Relaxed crystal structures

TlGaP2 (I-42d), relaxed in HSE06:
{"group": "I-42d", "cell": {"a": 5.747, "c": 11.381}, "sites": [["Tl", "4a", 0, 0, 0], ["Ga", "4b", 0, 0, 0.5], ["P", "8d", 0.2823, 0.25, 0.125]]}

InGaP2 (R3m), relaxed in HSE06:
{"group": "R3m", "cell": {"a": 4.015, "c": 39.543}, "sites": [["Ga", "3a", 0, 0, 0], ["Ga", "3a", 0, 0, 0.7452], ["In", "3a", 0, 0, 0.4953], ["In", "3a", 0, 0, 0.2501], ["P", "3a", 0, 0, 0.06], ["P", "3a", 0, 0, 0.8049], ["P", "3a", 0, 0, 0.5595], ["P", "3a", 0, 0, 0.3147]]}

Zn3Ga4P6 (C222), relaxed in HSE06:
{"group": "C222", "cell": {"a": 5.527, "b": 16.748, "c": 5.528}, "sites": [["Zn", "2a", 0, 0, 0], ["Zn", "2b", 0, 0.5, 0], ["Zn", "2d", 0, 0, 0.5], ["Ga", "4g", 0, 0.1713, 0], ["Ga", "4h", 0, 0.3321, 0.5], ["P", "8l", 0.7505, 0.0864, 0.2484], ["P", "4k", 0.25, 0.25, 0.2535]]}

InGaP2 (F-43m), relaxed in HSE06:
{"group": "F-43m", "cell": {"a": 11.376}, "sites": [["In", "16e", 0.1256, 0.1256, 0.1256], ["Ga", "16e", 0.6255, 0.6255, 0.6255], ["P", "4a", 0, 0, 0], ["P", "4b", 0.5, 0.5, 0.5], ["P", "24g", 0.9899, 0.25, 0.25]]}

InGaP2 (Pmn21), relaxed in HSE06:
{"group": "Pmn2_1", "cell": {"a": 4.004, "b": 6.97, "c": 6.571}, "sites": [["Ga", "2a", 0, 0.0786, 0], ["In", "2a", 0, 0.4107, 0.5005], ["P", "2a", 0, 0.0674, 0.3658], ["P", "2a", 0, 0.3992, 0.8854]]}

Ga3SbP2 (Imm2), relaxed in HSE06:
{"group": "Imm2", "cell": {"a": 4.019, "b": 12.06, "c": 5.673}, "sites": [["Sb", "2a", 0, 0, 0], ["P", "4d", 0, 0.3307, 0.0017], ["Ga", "2b", 0, 0.5, 0.7877], ["Ga", "4d", 0, 0.1795, 0.7344]]}
